Relaxed point defects in Ca3P2 (C2/m)

Each is one defect in a periodic cell, named by the atoms that it adds and removes. Nearby atoms may have rearranged, and its site needn't be the most stable one. Unless it was free, the lattice is the bulk crystal's, which may come from another functional.

Na in place of one Ca atom (Ca35NaP24, charge +1), relaxed in r2SCAN:
60
Lattice="-8.5634 6.6922 0.0048 6.9582 2.2307 10.6815 1.6053 8.9229 -10.6863" pbc="T T T"
Ca 1.607 8.905 -10.62
Ca -1.481 11.134 -10.375
Ca -5.329 13.436 -7.625
Ca 0.511 8.964 -7.022
Ca -2.666 11.046 -6.822
P 3.045 8.901 -5.506
P -5.28 11.15 -5.507
P -1.681 9.01 -5.154
Ca -4.472 8.849 -3.97
Ca 3.982 11.077 -3.96
Ca -5.033 13.399 -3.756
Ca 0.977 4.285 -3.712
Ca 0.874 9.036 -3.672
Ca 1.114 13.644 -3.572
Ca -1.718 6.648 -3.048
Ca -1.908 11.043 -2.956
Ca -1.844 15.654 -2.886
P 0.986 6.65 -2.241
P -7.657 8.77 -2.03
P 0.758 11.283 -2.037
P 0.709 15.608 -1.69
P -3.067 13.344 -1.593
P -2.848 4.424 -1.452
P 5.545 11.166 -1.458
P -2.861 8.833 -1.412
Ca -5.515 8.842 -0.3
Ca 2.928 11.162 -0.318
Ca 2.804 6.648 -0.189
Ca -0.001 4.318 -0.091
Ca -0.026 8.976 -0.05
Ca -0.031 13.397 0.051
Ca 5.472 8.882 0.26
Ca -3.042 11.152 0.271
Ca -2.944 6.625 0.438
P -5.731 6.655 1.431
P 2.97 4.352 1.479
P 2.916 8.962 1.463
P 2.795 13.369 1.459
P -0.403 6.65 1.58
P -1.015 2.331 2.093
P 7.52 8.921 2.066
P -1.007 11.017 2.105
Ca 1.695 2.196 3.075
Ca 1.993 6.637 3.104
Ca 1.667 11.034 3.097
Ca -0.866 4.749 3.513
Ca -0.94 8.567 3.561
Ca -0.998 13.345 3.632
Ca 4.67 4.257 3.861
Na -4.496 6.679 3.951
Ca 4.54 8.923 3.952
P 1.679 4.404 5.176
P 1.718 8.838 5.169
P -2.1 6.582 5.319
P 5.385 6.558 5.46
P -3.123 8.608 5.519
Ca 2.749 6.613 6.611
Ca -0.528 8.657 7.028
Ca 5.231 4.319 7.661
Ca 1.425 6.698 10.38

Na in place of one Ca atom (Ca35NaP24, charge +3), relaxed in r2SCAN:
60
Lattice="-8.5634 6.6922 0.0048 6.9582 2.2307 10.6815 1.6053 8.9229 -10.6863" pbc="T T T"
Ca -1.386 11.103 -10.391
P 0.603 11.056 -8.473
Ca -5.202 13.386 -7.694
Ca 0.459 8.687 -6.898
Ca -2.159 11.218 -6.852
P 3.064 8.578 -5.43
P -5.613 11.478 -5.391
P -1.877 8.992 -5.169
P -1.446 13.372 -5.092
P 1.835 6.735 -4.962
Ca -4.035 13.368 -3.97
Ca -4.569 9.119 -3.886
Ca 4.167 10.967 -3.916
Ca 0.675 4.466 -3.608
Na 0.872 9.1 -3.611
Ca 1.113 13.265 -3.509
Ca -2.092 6.809 -3.232
Ca -1.695 11.085 -3.004
Ca -1.602 15.601 -2.981
P 0.813 2.337 -1.904
P 0.803 11.103 -1.785
P -2.748 4.503 -1.43
P -2.897 8.944 -1.411
P 5.676 11.113 -1.442
P -3.003 13.386 -1.387
Ca 2.904 6.717 -0.297
Ca -5.545 8.898 -0.262
Ca 3.035 11.172 -0.262
Ca -5.439 4.487 -0.238
Ca 0.028 13.401 0.067
Ca -0.013 17.789 0.051
Ca -0.116 4.182 0.306
Ca -2.949 6.72 0.317
Ca 5.475 8.917 0.346
Ca -0.105 9.24 0.29
Ca -3.094 11.196 0.372
P 2.754 4.478 1.432
P -5.585 6.708 1.533
P 2.754 8.916 1.454
P 2.964 13.393 1.518
P 7.744 8.947 1.837
P -0.852 6.698 2.058
P -1 11.253 2.176
Ca 1.712 2.124 3.093
Ca 1.762 6.684 3.12
Ca 1.697 11.294 3.099
Ca -1.21 13.608 3.667
Ca -0.855 4.463 3.789
Ca -0.999 8.954 3.77
Ca -3.837 6.617 3.898
Ca 4.423 4.412 4.01
Ca 4.189 8.988 4.025
P 1.681 4.309 5.257
P 1.569 9.036 5.287
P 5.159 6.74 5.533
P -3.256 8.847 5.568
Ca 2.367 6.659 6.783
Ca -0.602 8.984 7.146
Ca 5.098 4.418 7.619
P -0.567 6.685 8.694

Na in place of one Ca atom (Ca35NaP24, atomic moments summing to 0.2 μB), loosely relaxed in r2SCAN:
60
Lattice="-8.5634 6.6922 0.0048 6.9582 2.2307 10.6815 1.6053 8.9229 -10.6863" pbc="T T T"
Ca 1.625 8.907 -10.618
Ca -1.465 11.127 -10.357
Ca -5.292 13.427 -7.61
Ca 0.507 8.978 -7.031
Ca -2.646 11.105 -6.721
P 3.041 8.906 -5.499
P -5.338 11.104 -5.505
P -1.687 8.942 -5.158
Ca -4.456 8.835 -3.973
Ca 3.966 11.102 -3.964
Ca -4.985 13.374 -3.788
Ca 0.977 4.271 -3.695
Ca 0.869 9.032 -3.672
Ca 1.023 13.618 -3.616
Ca -1.707 6.635 -3.054
Ca -1.879 11.106 -3.042
Ca -1.85 15.659 -2.912
P 1.006 6.647 -2.242
P -7.656 8.765 -2.014
P 0.77 11.269 -2.017
P 0.709 15.596 -1.698
P -3.055 13.353 -1.574
P -2.859 4.416 -1.453
P 5.535 11.162 -1.456
P -2.846 8.847 -1.437
Ca -5.505 8.845 -0.306
Ca 2.929 11.157 -0.297
Ca 2.842 6.646 -0.207
Ca 0.011 4.316 -0.078
Ca -0.018 8.955 -0.051
Ca -0.016 13.389 0.058
Ca -3.021 11.147 0.25
Ca 5.491 8.887 0.268
Ca -2.958 6.63 0.41
P -5.715 6.657 1.433
P 2.984 4.36 1.463
P 2.912 8.938 1.46
P 2.822 13.364 1.482
P -0.46 6.626 1.605
P -0.927 2.3 2.02
P 7.543 8.916 2.075
P -0.979 11.035 2.074
Ca 1.723 2.2 3.081
Ca 1.926 6.606 3.101
Ca 1.688 11.046 3.097
Ca -1.049 4.693 3.545
Ca -0.95 8.602 3.555
Ca -1.002 13.337 3.641
Ca 4.647 4.297 3.863
Ca 4.524 8.895 3.947
Na -4.459 6.614 4.007
P 1.636 4.415 5.167
P 1.717 8.839 5.158
P -2.076 6.721 5.341
P 5.38 6.564 5.48
P -3.133 8.732 5.522
Ca 2.721 6.609 6.613
Ca -0.531 8.667 7.02
Ca 5.233 4.311 7.659
Ca 1.419 6.682 10.389

Na in place of one Ca atom (Ca35NaP24, charge +2, atomic moments summing to 0.5 μB), loosely relaxed in r2SCAN:
60
Lattice="-8.5634 6.6922 0.0048 6.9582 2.2307 10.6815 1.6053 8.9229 -10.6863" pbc="T T T"
Ca 1.565 8.901 -10.632
Ca -1.484 11.146 -10.391
P 0.518 11.249 -8.524
Ca -5.296 13.402 -7.628
Ca 0.539 8.908 -7.021
Ca -2.575 11.013 -6.874
P 3.082 8.869 -5.489
P -5.261 11.145 -5.524
P -1.65 8.977 -5.159
Ca -4.388 8.874 -4.009
Ca 3.853 11.076 -3.892
Ca 0.987 4.265 -3.707
Ca 0.883 8.968 -3.677
Ca -5.017 13.356 -3.745
Ca 1.151 13.597 -3.579
Ca -1.718 6.628 -3.041
Ca -1.857 11.021 -2.946
Ca -1.927 15.646 -2.901
P 0.978 6.613 -2.183
P 0.838 11.248 -2.091
P -7.749 8.8 -1.966
P 0.679 15.616 -1.796
P -3.022 13.316 -1.586
P -2.892 4.441 -1.452
P 5.543 11.155 -1.472
P -2.862 8.832 -1.414
Ca -5.543 8.852 -0.323
Ca 2.935 11.146 -0.294
Ca 2.88 6.633 -0.216
Ca -0.023 4.35 -0.076
Ca -0.012 8.948 -0.047
Ca -0.04 13.364 0.031
Ca 5.481 8.872 0.274
Ca -3.055 11.117 0.296
Ca -3 6.631 0.428
P -5.77 6.659 1.413
P 2.812 13.374 1.438
P 2.922 4.356 1.485
P 2.907 8.928 1.459
P -0.508 6.663 1.673
P 7.571 8.9 2.016
P -0.941 11.057 2.027
Ca 1.662 2.167 3.069
Ca 1.962 6.658 3.097
Ca 1.706 11.08 3.08
Ca -0.831 4.711 3.563
Ca -0.875 8.695 3.572
Ca -1.008 13.339 3.616
Ca 4.564 4.291 3.901
Na -4.481 6.691 3.948
Ca 4.524 8.913 3.958
P 1.707 4.407 5.181
P 1.72 8.877 5.161
P -2.006 6.7 5.35
P 5.379 6.561 5.465
P -3.091 8.618 5.523
Ca 2.721 6.649 6.612
Ca -0.484 8.771 7.055
Ca 5.17 4.373 7.666
Ca 1.384 6.692 10.357

Na in place of one Ca atom (Ca71NaP48, charge -1), relaxed in r2SCAN:
120
Lattice="1.6053 8.9229 -10.6863 1.6053 -8.9229 -10.6863 -17.1269 0 0.0096" pbc="T T T"
Ca -13.918 0.002 -21.32
Ca -8.361 0.001 -21.084
P -10.992 0.001 -19.929
P -6.202 0.002 -19.41
Ca -12.171 -2.205 -18.302
Ca -3.59 0.002 -18.303
Ca -12.171 2.207 -18.301
Ca -6.388 -2.225 -17.747
Ca -6.389 2.23 -17.747
Ca 2.195 0.002 -17.575
Ca -0.926 -2.236 -17.406
Ca -9.496 0.002 -17.363
Ca -0.926 2.239 -17.406
P -3.773 -2.243 -16.236
P -12.241 0.001 -16.25
P -3.773 2.246 -16.236
P 0.007 -4.456 -15.854
P -0.128 0.002 -15.897
P 0.007 4.459 -15.854
P -8.555 -2.233 -15.843
P -8.556 2.235 -15.842
Ca -2.786 -4.44 -14.701
Ca -11.456 -2.2 -14.661
Ca -2.831 0.002 -14.71
Ca -11.463 2.202 -14.658
Ca -2.787 4.444 -14.702
Ca -14.488 -4.462 -14.295
Ca -5.93 -2.231 -14.332
Ca -5.931 2.235 -14.332
Ca -14.488 4.467 -14.296
Na -14.367 -0.001 -14.233
Ca -8.717 -4.444 -13.759
Ca -0.064 -2.156 -13.795
Ca -8.712 0.002 -13.767
Ca -0.062 2.161 -13.795
Ca -8.717 4.446 -13.759
P -6.103 -4.455 -12.665
P -6.093 0.002 -12.673
P -6.104 4.458 -12.665
P -14.666 -6.703 -12.649
P -14.644 -2.267 -12.623
P -14.638 2.27 -12.628
P -14.666 6.706 -12.648
P -9.861 -6.688 -12.153
P -1.295 -4.457 -12.166
P -1.305 0.003 -12.167
P -1.294 4.461 -12.167
P -9.861 6.691 -12.154
P -9.864 -2.226 -12.147
P -9.864 2.228 -12.146
Ca -12.503 -6.69 -10.982
Ca -3.935 -4.455 -10.999
Ca -12.499 -2.238 -10.965
Ca -3.935 0.002 -10.995
Ca -12.498 2.24 -10.963
Ca -3.935 4.459 -10.999
Ca -12.503 6.692 -10.983
Ca -15.491 0.002 -10.755
Ca -6.946 -6.687 -10.692
Ca -15.517 -4.449 -10.685
Ca -6.957 -2.227 -10.695
Ca -6.958 2.23 -10.695
Ca -15.517 4.452 -10.685
Ca -6.946 6.69 -10.692
Ca -1.401 -6.687 -10.396
Ca -9.97 -4.46 -10.391
Ca -1.39 -2.226 -10.421
Ca -9.969 0.001 -10.389
Ca -1.39 2.232 -10.419
Ca -9.97 4.463 -10.391
Ca -1.401 6.69 -10.396
P -4.055 -6.685 -9.247
P -12.603 -4.471 -9.206
P -4.036 -2.227 -9.235
P -12.602 0.001 -9.209
P -4.037 2.231 -9.235
P -12.603 4.474 -9.206
P -4.055 6.689 -9.247
P 0.719 -6.722 -8.665
P -7.816 -4.457 -8.716
P 0.73 -2.239 -8.696
P -7.813 0.002 -8.709
P 0.733 2.242 -8.698
P -7.817 4.46 -8.714
P 0.719 6.726 -8.664
Ca -5.207 -4.458 -7.631
Ca -13.779 -2.233 -7.618
Ca -5.198 0.002 -7.626
Ca -13.777 2.235 -7.618
Ca -5.207 4.462 -7.632
Ca -7.986 -2.231 -7.055
Ca 0.58 0.002 -7.066
Ca -7.986 2.234 -7.055
Ca 0.582 -4.471 -7.044
Ca 0.583 4.474 -7.045
Ca -11.107 -4.469 -6.674
Ca -2.508 -2.237 -6.708
Ca -11.097 0.002 -6.686
Ca -2.51 2.241 -6.707
Ca -11.107 4.47 -6.675
P -13.914 -4.458 -5.515
P -5.342 -2.233 -5.532
P -13.913 0.001 -5.518
P -5.343 2.237 -5.532
P -13.913 4.461 -5.514
P -10.164 -2.23 -5.161
P -1.602 0.002 -5.171
P -10.163 2.232 -5.161
Ca -12.987 -2.229 -3.993
Ca -4.416 0.002 -4.008
Ca -12.987 2.232 -3.993
Ca -7.524 -2.241 -3.639
Ca -16.1 0.002 -3.624
Ca -7.523 2.243 -3.639
Ca -1.747 -2.23 -3.072
Ca -10.303 0.002 -3.071
Ca -1.747 2.234 -3.072
P -7.691 0.001 -1.996
P -2.908 0.002 -1.47
Ca -5.544 0.002 -0.305
